Relaxed surfaces of Sc5Se3 (Pnma)

Miller indices refer to the conventional cell with roughly a = 10.6 Å, b = 8.2 Å, c = 7.3 Å. A slab's termination, or an adsorbate's site, needn't be the most stable one. Unless it was free, the lattice is the bulk crystal's, which may come from another functional.

A (011) slab with Sc2Se6 beyond the crystal's formula (82 Sc and 54 Se atoms), relaxed in r2SCAN:
136
Lattice="10.5861 0 0 0 21.8359 0 0 0 27.2651" pbc="T T F"
Se 0.494 21.598 7.454
Sc 8.462 21.737 7.963
Se 8.641 2.635 8.12
Se 7.146 19.429 8.052
Se 2.046 3.199 8.642
Se 3.274 8.611 8.647
Se 2.012 14.036 8.686
Se 3.303 19.456 8.697
Sc 2.931 0.458 8.819
Se 5.601 12.117 8.847
Se 5.468 1.108 8.854
Se 10.275 6.682 8.858
Se 10.356 17.419 8.9
Sc 2.229 5.962 8.96
Sc 3.046 11.413 8.974
Sc 2.314 16.828 8.976
Sc 5.382 17.799 9.244
Sc 5.25 6.875 9.332
Sc 0.017 12.307 9.349
Sc 4.592 3.59 9.391
Sc 0.68 9.091 9.445
Sc 0.682 19.808 9.399
Sc 0.018 1.498 9.457
Sc 4.611 14.535 9.466
Sc 9.775 4.321 10.138
Sc 5.993 9.773 10.208
Sc 9.855 15.17 10.249
Sc 5.941 20.644 10.196
Sc 8.439 18.558 10.365
Sc 7.38 2.148 10.462
Sc 8.415 7.633 10.498
Sc 7.434 13.049 10.526
Se 6.991 5.12 10.591
Se 8.83 10.497 10.557
Se 7.058 15.967 10.562
Se 8.81 21.518 10.63
Se 1.838 0.418 11.292
Se 1.825 11.303 11.348
Sc 2.12 3.296 11.41
Se 3.422 5.889 11.356
Sc 3.123 8.697 11.421
Se 3.48 16.736 11.372
Sc 3.111 19.547 11.442
Sc 4.533 1.257 11.54
Sc 2.164 14.119 11.464
Sc 0.65 6.736 11.574
Sc 4.628 12.166 11.577
Sc 0.675 17.602 11.613
Sc 9.857 1.941 12.316
Sc 5.944 7.376 12.269
Sc 9.916 12.787 12.296
Sc 5.977 18.264 12.271
Sc 5.226 4.012 12.375
Sc 0.022 9.479 12.429
Sc 5.298 14.913 12.447
Sc 0.032 20.405 12.396
Se 0.216 4.464 12.838
Se 4.967 20.819 12.84
Se 4.973 9.914 12.894
Se 0.246 15.338 12.875
Sc 8.188 4.724 13.095
Sc 7.602 10.138 13.082
Sc 8.224 15.609 13.132
Sc 7.589 21.055 13.086
Se 7.118 2.145 13.224
Se 8.753 7.594 13.222
Se 8.765 18.501 13.185
Se 7.153 13.025 13.263
Se 3.433 2.72 14.002
Se 1.834 8.151 14.043
Se 3.468 13.6 14.041
Sc 2.362 0.136 14.133
Se 1.821 19.08 14.08
Sc 2.984 5.607 14.183
Sc 2.398 11.021 14.17
Sc 2.997 16.526 14.179
Se 10.34 0.407 14.39
Se 5.613 5.831 14.371
Se 10.37 11.281 14.427
Se 5.619 16.762 14.425
Sc 5.289 0.832 14.818
Sc 10.564 6.266 14.836
Sc 5.36 11.732 14.89
Sc 0.729 13.803 14.949
Sc 10.554 17.176 14.869
Sc 0.67 2.958 14.969
Sc 4.642 8.369 14.996
Sc 4.609 19.317 14.994
Sc 5.959 3.579 15.688
Sc 9.936 9.009 15.691
Sc 6.053 14.488 15.726
Sc 9.911 19.979 15.652
Sc 8.422 1.626 15.801
Sc 7.463 7.048 15.844
Sc 7.475 18.033 15.823
Se 8.761 4.442 15.917
Se 7.164 9.856 15.909
Sc 8.466 12.449 15.855
Se 7.107 20.844 15.893
Se 8.748 15.327 15.973
Se 1.776 16.062 16.635
Sc 3.152 2.696 16.739
Se 1.756 5.248 16.708
Se 3.595 10.625 16.674
Se 3.528 21.614 16.703
Sc 2.171 8.111 16.767
Sc 3.206 13.597 16.803
Sc 2.147 19.023 16.9
Sc 0.731 0.575 17.016
Sc 4.593 5.972 17.057
Sc 0.811 11.424 17.127
Sc 4.645 16.936 17.069
Sc 5.975 1.21 17.799
Sc 9.906 6.654 17.82
Sc 10.568 14.247 17.808
Sc 10.569 3.438 17.916
Sc 5.336 8.87 17.933
Sc 5.994 12.155 17.874
Sc 9.904 17.772 17.866
Sc 5.204 19.782 18.021
Sc 7.54 4.332 18.291
Sc 8.357 9.783 18.305
Sc 8.272 20.752 18.289
Se 4.985 3.628 18.418
Se 0.311 9.063 18.408
Se 5.118 14.637 18.411
Sc 7.655 15.287 18.447
Se 0.23 20.162 18.365
Se 8.574 1.709 18.579
Se 7.312 7.134 18.618
Se 8.54 12.546 18.623
Se 7.283 18.125 18.568
Se 1.945 13.11 19.145
Se 3.44 18.152 19.213
Sc 2.124 15.844 19.302
Se 10.092 15.983 19.812

A (011) slab with Sc2Se8 beyond the crystal's formula (82 Sc and 56 Se atoms), relaxed in r2SCAN:
138
Lattice="10.5861 0 0 0 21.8359 0 0 0 27.2651" pbc="T T F"
Se 0.508 21.598 7.446
Se 7.14 19.429 8.043
Sc 8.479 21.723 7.955
Se 8.651 2.617 8.124
Se 7.108 8.385 8.159
Se 3.202 8.599 8.632
Se 2.058 3.185 8.657
Se 2.002 14.046 8.697
Se 3.304 19.465 8.703
Sc 2.94 0.459 8.823
Se 5.468 1.113 8.866
Sc 2.269 5.936 8.937
Se 10.358 6.612 8.918
Se 5.574 12.159 8.865
Se 10.358 17.435 8.896
Sc 3.045 11.385 8.971
Sc 2.312 16.842 8.97
Sc 5.38 17.803 9.24
Sc 5.313 6.899 9.259
Sc 4.599 3.595 9.412
Sc 0.665 9.071 9.439
Sc 0.014 12.315 9.36
Sc 0.679 19.826 9.41
Sc 0.032 1.487 9.459
Sc 4.597 14.559 9.479
Sc 9.769 4.29 10.147
Sc 6.018 9.782 10.135
Sc 9.863 15.181 10.241
Sc 5.941 20.641 10.192
Sc 8.388 7.622 10.377
Sc 8.439 18.563 10.356
Sc 7.391 2.121 10.462
Sc 7.436 13.07 10.516
Se 6.99 5.113 10.596
Se 8.872 10.583 10.639
Se 7.057 15.977 10.561
Se 8.827 21.498 10.622
Se 1.847 0.409 11.297
Sc 2.126 3.283 11.431
Se 3.424 5.885 11.363
Sc 3.125 8.711 11.396
Se 1.847 11.32 11.359
Se 3.476 16.745 11.372
Sc 3.111 19.549 11.446
Sc 2.163 14.131 11.475
Sc 4.545 1.251 11.552
Sc 0.669 6.723 11.599
Sc 4.624 12.186 11.586
Sc 0.676 17.605 11.609
Sc 9.859 1.918 12.316
Sc 5.944 7.362 12.274
Sc 9.917 12.797 12.304
Sc 5.978 18.261 12.266
Sc 5.237 4.009 12.398
Sc 0.035 9.482 12.434
Sc 0.036 20.398 12.407
Sc 5.294 14.927 12.45
Se 0.197 4.45 12.831
Se 4.974 20.807 12.839
Se 4.992 9.902 12.864
Se 0.24 15.347 12.871
Sc 8.177 4.705 13.11
Sc 7.607 10.129 13.066
Sc 8.222 15.608 13.129
Sc 7.593 21.052 13.08
Se 7.118 2.126 13.217
Se 8.755 7.579 13.176
Se 8.761 18.502 13.179
Se 7.145 13.027 13.251
Se 3.441 2.718 14.014
Se 3.468 13.619 14.048
Sc 2.364 0.136 14.136
Se 1.831 8.166 14.089
Se 1.825 19.079 14.086
Sc 2.979 5.616 14.199
Sc 2.409 11.04 14.155
Sc 2.993 16.529 14.186
Se 10.346 0.398 14.394
Se 5.594 5.843 14.401
Se 10.39 11.295 14.434
Se 5.612 16.774 14.426
Sc 5.292 0.818 14.815
Sc 10.551 6.263 14.831
Sc 5.349 11.736 14.867
Sc 0.728 13.827 14.949
Sc 10.55 17.183 14.858
Sc 0.669 2.948 14.961
Sc 4.642 8.383 14.992
Sc 4.608 19.319 14.999
Sc 5.962 3.559 15.679
Sc 9.917 9.022 15.666
Sc 6.041 14.494 15.713
Sc 9.91 19.976 15.656
Sc 8.423 1.614 15.79
Sc 8.46 12.462 15.834
Sc 7.475 18.032 15.819
Se 8.739 4.425 15.906
Sc 7.461 7.034 15.869
Se 7.162 9.86 15.902
Se 7.11 20.836 15.893
Se 8.739 15.336 15.968
Se 1.715 5.162 16.627
Se 1.759 16.083 16.643
Sc 3.15 2.675 16.749
Se 3.596 10.632 16.669
Se 3.529 21.604 16.704
Sc 3.195 13.624 16.804
Sc 2.198 8.123 16.888
Sc 2.147 19.018 16.909
Sc 0.723 0.564 17.024
Sc 4.568 5.962 17.13
Sc 0.817 11.455 17.118
Sc 4.645 16.94 17.073
Sc 5.989 1.186 17.787
Sc 9.921 6.674 17.826
Sc 10.554 14.258 17.807
Sc 10.572 3.43 17.905
Sc 5.987 12.15 17.854
Sc 9.908 17.755 17.856
Sc 5.273 8.846 18.007
Sc 5.206 19.778 18.025
Sc 7.541 4.36 18.294
Se 0.228 9.133 18.347
Sc 8.317 9.809 18.328
Sc 8.274 20.739 18.295
Se 5.012 3.586 18.4
Se 5.118 14.632 18.399
Sc 7.646 15.286 18.442
Se 0.228 20.146 18.37
Se 8.584 1.699 18.568
Se 7.384 7.146 18.633
Se 8.528 12.56 18.608
Se 7.282 18.116 18.562
Se 3.479 7.36 19.106
Se 1.935 13.128 19.141
Se 3.446 18.152 19.222
Sc 2.107 15.858 19.31
Se 10.078 15.983 19.819

A (011) slab with Sc2Se10 beyond the crystal's formula (82 Sc and 58 Se atoms), relaxed in r2SCAN:
140
Lattice="10.5861 0 0 0 21.8359 0 0 0 27.2651" pbc="T T F"
Se 0.523 21.614 7.459
Sc 8.495 21.721 7.965
Se 8.658 2.61 8.146
Se 7.127 19.449 8.053
Se 7.105 8.346 8.159
Se 8.744 13.81 8.157
Se 3.189 8.569 8.627
Se 2.056 3.187 8.694
Se 2.079 14.037 8.652
Se 3.3 19.479 8.726
Sc 2.947 0.469 8.841
Se 5.469 1.133 8.878
Se 10.352 6.594 8.935
Sc 2.999 11.336 8.914
Se 5.481 12.071 8.9
Se 10.385 17.49 8.941
Sc 2.261 5.927 8.954
Sc 2.311 16.831 8.957
Sc 5.307 6.874 9.266
Sc 10.544 12.338 9.263
Sc 5.376 17.818 9.253
Sc 0.655 9.061 9.448
Sc 4.615 14.53 9.438
Sc 0.039 1.486 9.483
Sc 4.596 3.603 9.45
Sc 0.683 19.876 9.453
Sc 6.019 9.737 10.132
Sc 9.806 15.191 10.144
Sc 9.769 4.274 10.171
Sc 5.926 20.655 10.199
Sc 8.378 7.588 10.381
Sc 7.458 13.037 10.368
Sc 8.435 18.6 10.357
Sc 7.395 2.113 10.481
Se 6.986 5.093 10.614
Se 8.878 10.572 10.623
Se 7.026 16.071 10.626
Se 8.845 21.491 10.635
Se 1.857 0.417 11.323
Se 1.846 11.31 11.33
Se 3.426 5.869 11.375
Sc 3.117 8.693 11.396
Sc 2.152 14.148 11.425
Se 3.442 16.759 11.374
Sc 2.133 3.278 11.473
Sc 3.117 19.561 11.468
Sc 4.557 1.257 11.57
Sc 0.669 6.713 11.617
Sc 4.594 12.17 11.584
Sc 0.683 17.632 11.633
Sc 9.863 1.902 12.348
Sc 5.94 7.344 12.278
Sc 9.907 12.777 12.281
Sc 5.979 18.275 12.274
Sc 5.243 4.005 12.439
Sc 0.027 9.476 12.442
Sc 5.279 14.924 12.413
Sc 0.04 20.423 12.446
Se 0.177 4.435 12.839
Se 4.995 9.891 12.843
Se 0.193 15.328 12.804
Se 4.977 20.821 12.859
Sc 8.17 4.706 13.129
Sc 7.604 10.113 13.055
Sc 8.194 15.584 13.117
Sc 7.589 21.048 13.083
Se 7.125 2.117 13.246
Se 8.75 7.572 13.176
Se 7.136 13.005 13.168
Se 8.768 18.51 13.175
Se 3.461 13.628 14.019
Sc 2.392 0.161 14.148
Se 3.45 2.74 14.097
Se 1.836 8.173 14.089
Sc 2.416 11.039 14.136
Se 1.818 19.07 14.09
Sc 2.982 5.632 14.21
Sc 2.997 16.533 14.182
Se 5.591 5.854 14.422
Se 10.409 11.31 14.426
Se 5.609 16.76 14.406
Se 10.393 0.417 14.461
Sc 10.559 6.269 14.823
Sc 5.343 11.74 14.826
Sc 10.546 17.158 14.819
Sc 5.307 0.821 14.852
Sc 0.724 13.843 14.917
Sc 0.679 2.967 14.984
Sc 4.646 8.401 14.987
Sc 4.607 19.306 14.991
Sc 9.917 9.032 15.649
Sc 9.903 19.949 15.632
Sc 5.992 3.575 15.681
Sc 6.029 14.488 15.695
Sc 8.434 1.597 15.84
Sc 8.453 12.467 15.792
Sc 7.47 18.02 15.797
Se 8.74 4.435 15.935
Sc 7.469 7.052 15.869
Se 7.16 9.876 15.89
Se 8.729 15.328 15.943
Se 7.144 20.822 15.891
Se 1.708 5.173 16.642
Se 1.741 16.09 16.631
Se 3.56 21.51 16.639
Se 3.601 10.652 16.652
Sc 3.191 13.631 16.784
Sc 3.128 2.708 16.897
Sc 2.208 8.157 16.884
Sc 2.151 18.981 16.908
Sc 0.781 0.554 17.121
Sc 4.567 6.008 17.134
Sc 0.817 11.47 17.094
Sc 4.66 16.926 17.066
Sc 5.971 1.215 17.828
Sc 9.932 6.684 17.817
Sc 5.99 12.142 17.815
Sc 10.547 14.259 17.782
Sc 9.903 17.705 17.812
Sc 0.042 3.407 18.002
Sc 5.279 8.87 17.999
Sc 5.21 19.763 18.012
Se 0.234 9.151 18.33
Sc 8.325 9.817 18.311
Se 0.201 20.09 18.324
Sc 8.275 20.75 18.308
Se 5.105 3.673 18.365
Sc 7.587 4.409 18.351
Se 5.117 14.612 18.387
Sc 7.639 15.276 18.425
Se 7.286 18.101 18.539
Se 8.507 1.708 18.613
Se 7.398 7.176 18.638
Se 8.53 12.558 18.571
Se 1.842 1.935 19.108
Se 3.481 7.399 19.106
Se 1.928 13.135 19.119
Se 3.459 18.132 19.212
Sc 2.091 15.859 19.301
Se 10.063 15.967 19.806

A (011) slab with Sc2Se16 beyond the crystal's formula (82 Sc and 64 Se atoms), relaxed in r2SCAN:
146
Lattice="10.5861 0 0 0 21.8359 0 0 0 27.2651" pbc="T T F"
Se 0.827 5.892 7.422
Se 4.811 0.387 7.476
Se 4.478 11.383 7.466
Se 0.83 16.863 7.495
Sc 7.422 0.553 7.961
Se 8.717 20.114 8.097
Se 7.237 3.231 8.155
Se 8.604 9.115 8.176
Se 7.265 14.579 8.222
Se 3.399 3.806 8.8
Se 1.874 9.279 8.803
Se 1.956 20.221 8.819
Sc 2.376 1.128 8.855
Se 10.416 1.713 8.863
Sc 2.942 6.597 8.867
Se 5.484 7.143 8.884
Sc 2.351 12.049 8.907
Se 10.413 12.667 8.927
Se 3.439 14.773 8.86
Sc 2.979 17.559 8.908
Se 5.508 18.156 8.963
Sc 10.373 7.538 9.095
Sc 5.505 13.004 9.166
Sc 10.433 18.496 9.21
Sc 0.731 4.121 9.338
Sc 4.555 9.545 9.312
Sc 0.764 15.057 9.371
Sc 5.295 2.056 9.522
Sc 4.592 20.533 9.492
Sc 6.054 4.861 10.128
Sc 9.866 10.38 10.157
Sc 6.023 15.862 10.184
Sc 9.964 21.303 10.242
Sc 7.424 8.241 10.369
Sc 8.47 13.743 10.415
Sc 7.438 19.246 10.416
Sc 8.502 2.749 10.474
Se 8.827 5.736 10.601
Se 7.08 0.29 10.674
Se 7.061 11.281 10.687
Se 8.839 16.77 10.698
Se 3.445 1.021 11.333
Se 1.842 6.473 11.325
Se 3.439 11.96 11.355
Se 1.878 17.423 11.358
Sc 3.144 3.855 11.509
Sc 2.169 9.29 11.479
Sc 3.127 14.763 11.539
Sc 2.191 20.21 11.532
Sc 0.744 1.886 11.581
Sc 4.582 7.336 11.584
Sc 0.718 12.828 11.64
Sc 4.613 18.308 11.665
Sc 9.881 7.955 12.254
Sc 6.008 13.437 12.323
Sc 9.908 18.928 12.323
Sc 6.036 2.499 12.367
Sc 0.027 4.629 12.38
Sc 5.254 10.119 12.375
Sc 0.041 15.615 12.408
Sc 5.273 21.077 12.483
Se 5.144 5.044 12.759
Se 0.226 10.496 12.798
Se 5.077 15.987 12.825
Se 0.33 21.467 12.886
Sc 7.717 5.325 13.118
Sc 8.23 10.735 13.106
Sc 7.657 16.223 13.124
Sc 8.315 21.683 13.116
Se 8.76 2.749 13.243
Se 7.099 8.204 13.158
Se 8.792 13.682 13.207
Se 7.118 19.167 13.239
Se 1.826 3.342 14.022
Se 3.468 8.76 14.026
Sc 2.869 0.766 14.147
Sc 2.271 6.243 14.149
Sc 2.929 11.704 14.141
Se 1.794 14.245 14.058
Se 3.487 19.722 14.107
Sc 2.356 17.192 14.159
Se 10.256 6.46 14.38
Se 5.509 11.94 14.441
Se 5.442 1.047 14.506
Se 10.36 17.43 14.467
Sc 5.313 6.85 14.782
Sc 10.559 1.462 14.885
Sc 4.55 3.592 14.898
Sc 0.678 8.998 14.942
Sc 10.545 12.312 14.857
Sc 4.579 14.49 14.942
Sc 5.332 17.808 14.89
Sc 0.705 19.972 15.012
Sc 5.973 9.619 15.6
Sc 9.868 15.099 15.625
Sc 9.842 4.205 15.684
Sc 8.395 7.717 15.734
Sc 7.459 13.164 15.726
Sc 6.005 20.591 15.681
Sc 7.442 2.236 15.757
Sc 8.417 18.637 15.786
Se 7.141 5.07 15.932
Se 8.708 10.504 15.907
Se 7.148 15.966 15.91
Se 8.744 21.454 15.94
Se 3.506 5.801 16.591
Se 1.747 11.157 16.567
Se 3.525 16.646 16.579
Se 1.759 0.355 16.664
Sc 2.084 3.342 16.791
Sc 3.148 8.681 16.849
Sc 2.116 14.184 16.85
Sc 3.163 19.685 16.897
Sc 0.622 6.624 17.023
Sc 4.532 1.23 17.137
Sc 4.564 12.065 17.081
Sc 0.72 17.547 17.108
Sc 5.292 4.035 17.743
Sc 5.994 7.394 17.773
Sc 9.855 1.97 17.927
Sc 9.822 12.87 17.894
Sc 6.031 18.382 17.953
Sc 0.153 9.431 18.055
Sc 5.081 14.923 18.099
Sc 0.213 20.389 18.171
Se 5.078 9.77 18.302
Se 0.173 15.26 18.338
Se 0.17 4.378 18.402
Sc 8.21 4.963 18.41
Se 8.63 7.706 18.446
Sc 7.607 10.368 18.357
Se 7.148 13.154 18.405
Sc 8.235 15.878 18.358
Se 5.102 20.784 18.381
Sc 7.644 21.33 18.398
Se 7.187 2.285 18.465
Se 8.712 18.648 18.462
Se 3.321 13.348 19.044
Se 3.349 2.86 19.11
Se 1.982 18.812 19.089
Se 1.869 7.813 19.169
Sc 3.164 5.538 19.304
Se 9.759 0.199 19.843
Se 5.775 5.704 19.789
Se 9.757 11.064 19.77
Se 6.108 16.544 19.799

A (011) slab with Sc2Se4 beyond the crystal's formula (42 Sc and 28 Se atoms), relaxed in r2SCAN:
70
Lattice="10.9179 0 0 0 10.5861 0 0 0 26.6825" pbc="T T F"
Se 2.413 7.104 7.759
Sc 0.001 8.141 7.766
Se 8.309 8.762 7.778
Se 7.786 2.068 8.374
Se 2.324 3.213 8.378
Sc 5.007 2.281 8.637
Se 9.799 5.586 8.57
Se 4.305 10.365 8.604
Sc 10.459 3.049 8.677
Sc 4.01 5.318 8.956
Sc 9.545 0.058 9.116
Sc 1.822 0.62 9.12
Sc 7.319 4.632 9.129
Sc 6.667 9.843 9.827
Sc 1.197 5.935 9.958
Sc 3.272 8.407 10.08
Sc 8.748 7.446 10.207
Se 5.817 7.012 10.264
Se 0.345 8.805 10.368
Se 10.52 1.834 11.073
Sc 7.692 2.172 11.142
Sc 2.234 3.104 11.142
Se 5.057 3.435 11.052
Sc 4.199 0.657 11.286
Sc 9.663 4.605 11.301
Sc 3.564 5.956 11.962
Sc 9.038 9.904 12.029
Sc 6.909 5.264 12.112
Sc 1.431 0.016 12.152
Se 6.485 0.229 12.514
Se 1.025 4.97 12.591
Sc 0.796 7.587 12.831
Sc 6.214 8.213 12.785
Se 3.344 8.756 12.88
Se 8.791 7.132 12.95
Se 8.218 3.454 13.732
Se 2.747 1.83 13.802
Sc 10.795 2.374 13.898
Sc 5.295 2.999 13.851
Se 5.066 5.617 14.091
Se 10.523 10.357 14.169
Sc 4.66 10.57 14.531
Sc 10.1 5.322 14.571
Sc 7.97 0.682 14.654
Sc 2.527 4.63 14.721
Sc 7.346 5.981 15.382
Sc 1.892 9.929 15.397
Sc 3.857 7.482 15.54
Sc 9.317 8.414 15.541
Se 1.034 7.151 15.63
Se 6.489 8.752 15.609
Se 5.746 1.781 16.314
Se 0.274 3.574 16.419
Sc 8.261 3.14 16.476
Sc 2.819 2.179 16.603
Sc 4.893 4.651 16.724
Sc 10.342 0.743 16.855
Sc 9.69 5.954 17.553
Sc 4.269 9.966 17.562
Sc 7.464 10.528 17.567
Sc 2.081 5.268 17.726
Sc 6.55 7.537 18.005
Sc 1.084 8.305 18.045
Se 1.786 0.221 18.079
Se 7.21 5 18.112
Se 3.767 7.373 18.305
Se 9.223 8.518 18.308
Se 8.699 1.825 18.904
Sc 6.09 2.445 18.916
Se 3.678 3.482 18.924

A (011) slab with Sc2Se4 beyond the crystal's formula (82 Sc and 52 Se atoms), relaxed in r2SCAN:
134
Lattice="10.9179 0 0 0 21.1722 0 0 0 26.6825" pbc="T T F"
Se 2.425 17.686 7.743
Sc 0.018 18.742 7.756
Se 8.33 19.365 7.767
Se 7.79 12.567 8.324
Se 2.335 13.78 8.341
Se 7.767 2.064 8.426
Se 2.307 3.312 8.401
Se 9.809 16.138 8.536
Se 9.719 5.626 8.59
Se 4.281 10.248 8.557
Sc 4.986 12.806 8.644
Se 4.301 20.973 8.607
Sc 4.983 2.31 8.675
Sc 10.424 3.096 8.698
Sc 10.465 13.568 8.652
Sc 4.03 15.885 8.926
Sc 9.506 10.583 9.038
Sc 9.565 0.068 9.124
Sc 1.825 0.672 9.128
Sc 4.045 5.287 9.078
Sc 1.85 11.216 9.133
Sc 7.33 15.17 9.078
Sc 7.299 4.639 9.192
Sc 6.674 20.45 9.812
Sc 6.612 9.851 9.926
Sc 1.203 16.505 9.92
Sc 1.151 6.012 9.95
Sc 3.267 19 10.058
Sc 3.309 8.426 10.238
Se 5.821 17.607 10.234
Sc 8.745 18.01 10.163
Se 5.868 7.039 10.294
Sc 8.766 7.45 10.262
Se 0.416 8.823 10.267
Se 0.344 19.387 10.362
Se 10.508 12.382 11.048
Se 5.064 14.034 11.017
Se 10.529 1.862 11.082
Se 5.052 3.451 11.095
Sc 7.677 12.733 11.097
Sc 2.248 13.677 11.106
Sc 7.71 2.18 11.189
Sc 2.223 3.138 11.172
Sc 4.189 0.669 11.294
Sc 9.664 4.647 11.321
Sc 4.215 11.245 11.277
Sc 9.66 15.154 11.254
Sc 3.575 16.528 11.932
Sc 3.54 5.964 12.016
Sc 9.007 9.929 11.986
Sc 9.045 20.474 12.031
Sc 1.45 10.607 12.111
Sc 6.914 15.834 12.065
Sc 1.422 0.015 12.157
Sc 6.901 5.281 12.16
Se 6.491 0.207 12.5
Se 1.008 5.005 12.625
Se 6.467 10.89 12.59
Se 1.018 15.532 12.551
Sc 0.747 7.634 12.824
Sc 6.219 8.261 12.823
Sc 0.823 18.149 12.803
Sc 6.214 18.782 12.766
Se 8.79 17.715 12.915
Se 3.351 19.342 12.866
Se 8.794 7.13 12.978
Se 3.325 8.753 12.957
Se 2.766 12.419 13.726
Se 8.215 14.042 13.705
Se 2.74 1.831 13.817
Se 8.219 3.457 13.768
Sc 10.795 2.39 13.916
Sc 5.268 3.023 13.88
Sc 10.79 12.911 13.86
Sc 5.344 13.538 13.858
Se 5.073 5.64 14.132
Se 10.542 10.282 14.092
Se 5.083 16.167 14.058
Se 10.518 20.965 14.183
Sc 10.108 15.892 14.523
Sc 4.669 21.158 14.525
Sc 10.094 5.338 14.617
Sc 4.641 10.565 14.572
Sc 7.964 0.698 14.651
Sc 8.001 11.243 14.697
Sc 2.551 15.208 14.666
Sc 2.516 4.644 14.751
Sc 7.349 6.018 15.429
Sc 1.876 9.927 15.406
Sc 7.345 16.526 15.361
Sc 1.902 20.503 15.389
Sc 3.867 18.034 15.511
Sc 9.299 18.992 15.494
Sc 3.843 7.495 15.576
Sc 9.332 8.439 15.585
Se 6.501 8.79 15.634
Se 1.039 17.721 15.588
Se 6.48 19.311 15.601
Se 1.027 7.138 15.665
Se 5.747 1.785 16.321
Se 0.27 3.565 16.448
Se 5.675 12.349 16.415
Sc 2.782 12.746 16.445
Sc 8.243 13.723 16.421
Se 0.223 14.133 16.389
Sc 8.264 3.162 16.52
Sc 2.824 2.172 16.624
Sc 4.94 15.16 16.732
Sc 4.888 4.667 16.762
Sc 10.397 11.322 16.757
Sc 10.334 0.723 16.871
Sc 4.241 9.956 17.55
Sc 9.71 16.533 17.491
Sc 9.679 6.002 17.605
Sc 7.503 10.589 17.645
Sc 2.046 15.886 17.605
Sc 4.266 20.5 17.554
Sc 7.444 21.104 17.559
Sc 2.061 5.287 17.756
Sc 6.544 7.604 18.03
Sc 1.105 8.367 18.038
Sc 6.585 18.077 17.985
Sc 1.108 18.862 18.007
Se 1.79 0.199 18.075
Se 7.2 5.034 18.147
Se 1.81 10.925 18.125
Se 7.29 15.546 18.092
Se 3.756 7.392 18.342
Se 3.784 17.86 18.281
Se 9.242 19.109 18.257
Se 9.219 8.606 18.359
Se 8.679 1.807 18.915
Sc 6.073 2.43 18.927
Se 3.666 3.486 18.94

A (011) slab (40 Sc and 24 Se atoms), relaxed in r2SCAN:
64
Lattice="10.9179 0 0 0 10.5861 0 0 0 25.0075" pbc="T T F"
Se 1.675 1.978 7.545
Se 7.134 3.315 7.545
Se 3.636 5.59 7.722
Se 9.095 10.289 7.722
Sc 9.785 2.262 7.84
Sc 4.326 3.031 7.84
Sc 3.436 0.015 8.219
Sc 8.895 5.278 8.219
Sc 6.673 0.698 8.307
Sc 1.214 4.595 8.307
Sc 5.984 5.998 9.072
Sc 0.525 9.881 9.072
Se 10.701 7.054 9.419
Sc 2.67 7.438 9.373
Sc 8.129 8.441 9.373
Se 5.242 8.825 9.419
Se 4.43 1.827 10.224
Se 9.889 3.466 10.224
Sc 1.61 2.163 10.312
Sc 7.069 3.13 10.312
Sc 9.029 0.674 10.446
Sc 3.57 4.619 10.446
Sc 8.378 5.962 11.151
Sc 2.919 9.917 11.151
Sc 6.268 0.022 11.278
Sc 0.809 5.272 11.278
Se 0.376 0.294 11.743
Se 5.835 4.999 11.743
Sc 5.59 7.625 11.963
Sc 0.131 8.254 11.963
Se 2.702 7.127 12.101
Se 8.161 8.752 12.101
Se 7.584 1.834 12.906
Se 2.125 3.459 12.906
Sc 4.696 2.332 13.045
Sc 10.155 2.961 13.045
Se 9.91 5.587 13.264
Se 4.451 10.292 13.264
Sc 4.018 5.315 13.73
Sc 9.477 10.565 13.73
Sc 1.908 0.669 13.856
Sc 7.366 4.624 13.856
Sc 1.257 5.967 14.562
Sc 6.716 9.912 14.562
Sc 8.676 7.456 14.695
Sc 3.217 8.423 14.695
Se 5.856 7.12 14.784
Se 0.397 8.759 14.784
Se 10.503 1.761 15.588
Sc 7.616 2.145 15.634
Sc 2.157 3.148 15.634
Se 5.044 3.532 15.588
Sc 4.302 0.705 15.936
Sc 9.761 4.588 15.936
Sc 3.613 5.991 16.7
Sc 9.072 9.888 16.7
Sc 6.85 5.308 16.789
Sc 1.391 10.571 16.789
Sc 0.501 7.555 17.168
Sc 5.96 8.324 17.168
Se 6.65 0.297 17.285
Se 1.191 4.996 17.285
Se 8.611 7.271 17.463
Se 3.152 8.608 17.463
